Relaxed structures: Ge0.96875Sn0.03125/Si0.90625Sn0.09375 on Si0.5Ge0.5(001)

Each layer is strained to the substrate's lattice, and an alloy is one quasirandom cell.

A superlattice of the two layers (Ge47Si45Sn4), relaxed in r2SCAN:
96
Lattice="7.8362 0 0 0 7.8362 0 0 0 33.9322" pbc="T T T"
Ge 3.937 0.007 0.65
Ge 3.931 3.918 0.682
Ge 7.822 3.93 0.705
Ge 7.814 7.831 0.673
Ge 5.87 0.003 2.143
Ge 1.964 3.925 2.133
Ge 1.964 7.834 2.076
Ge 5.871 3.921 2.16
Ge 1.96 1.931 3.543
Ge 5.874 1.957 3.598
Ge 1.965 5.909 3.551
Ge 5.87 5.884 3.599
Ge 0.022 1.937 5.017
Ge 3.895 1.936 5.02
Ge 0.02 5.902 5.016
Ge 3.896 5.902 5.027
Ge 0.086 3.919 6.414
Ge 3.831 3.917 6.419
Ge 0.001 0.001 6.51
Ge 3.916 0.003 6.515
Ge 1.957 3.918 7.949
Ge 1.958 0 7.964
Ge 5.878 0.001 7.977
Sn 5.878 3.917 7.962
Ge 1.958 1.959 9.414
Ge 1.959 5.877 9.413
Ge 5.878 1.874 9.509
Ge 5.877 5.962 9.508
Ge 0.024 1.938 10.906
Ge 3.894 1.938 10.906
Ge 0.024 5.895 10.905
Ge 3.894 5.895 10.905
Ge 0.006 3.917 12.331
Ge 3.913 3.917 12.333
Ge 0.031 7.834 12.374
Ge 3.887 7.834 12.375
Ge 1.958 3.915 13.793
Ge 5.879 3.917 13.773
Ge 1.958 7.834 13.847
Ge 5.879 7.833 13.785
Ge 5.879 1.963 15.223
Ge 5.881 5.868 15.228
Ge 1.959 1.97 15.265
Ge 1.957 5.86 15.263
Ge 3.936 1.965 16.692
Ge 7.82 1.965 16.697
Ge 3.932 5.864 16.693
Ge 7.824 5.864 16.703
Si 7.818 -0.001 18.078
Si 3.931 3.914 18.096
Si 7.825 3.911 18.106
Si 3.938 7.832 18.066
Si 1.966 0.002 19.366
Si 1.966 3.908 19.425
Si 5.873 3.916 19.463
Si 5.872 7.828 19.45
Si 1.974 1.922 20.744
Si 1.961 5.904 20.717
Si 5.865 1.952 20.805
Si 5.875 5.874 20.821
Si 0.029 1.929 22.091
Si 0.054 5.893 22.109
Si 3.863 5.892 22.117
Si 3.891 1.93 22.151
Si 0.142 3.897 23.38
Si 3.772 3.927 23.431
Si 0.031 0.006 23.485
Si 3.893 7.81 23.533
Sn 5.898 3.998 24.807
Si 5.905 7.761 24.807
Si 1.937 0.017 24.914
Si 1.931 3.893 24.904
Si 1.846 5.876 26.212
Si 1.95 1.954 26.334
Si 6.01 6.004 26.315
Sn 5.867 1.85 26.448
Si 0.04 5.91 27.727
Sn 3.899 5.903 27.726
Si 0.14 1.948 27.843
Si 3.763 1.942 27.857
Si 0.028 3.946 29.116
Si 3.889 3.835 29.223
Si 0.058 7.826 29.163
Si 3.863 0.092 29.273
Si 5.9 0.026 30.499
Si 1.935 3.933 30.548
Si 5.899 3.901 30.483
Si 1.934 7.831 30.606
Si 5.878 5.874 31.828
Si 1.928 1.977 31.907
Si 5.909 1.97 31.868
Si 1.955 5.868 31.918
Si 3.929 1.973 33.196
Si 3.939 5.871 33.21
Si 7.812 5.87 33.218
Si 7.824 1.973 33.253
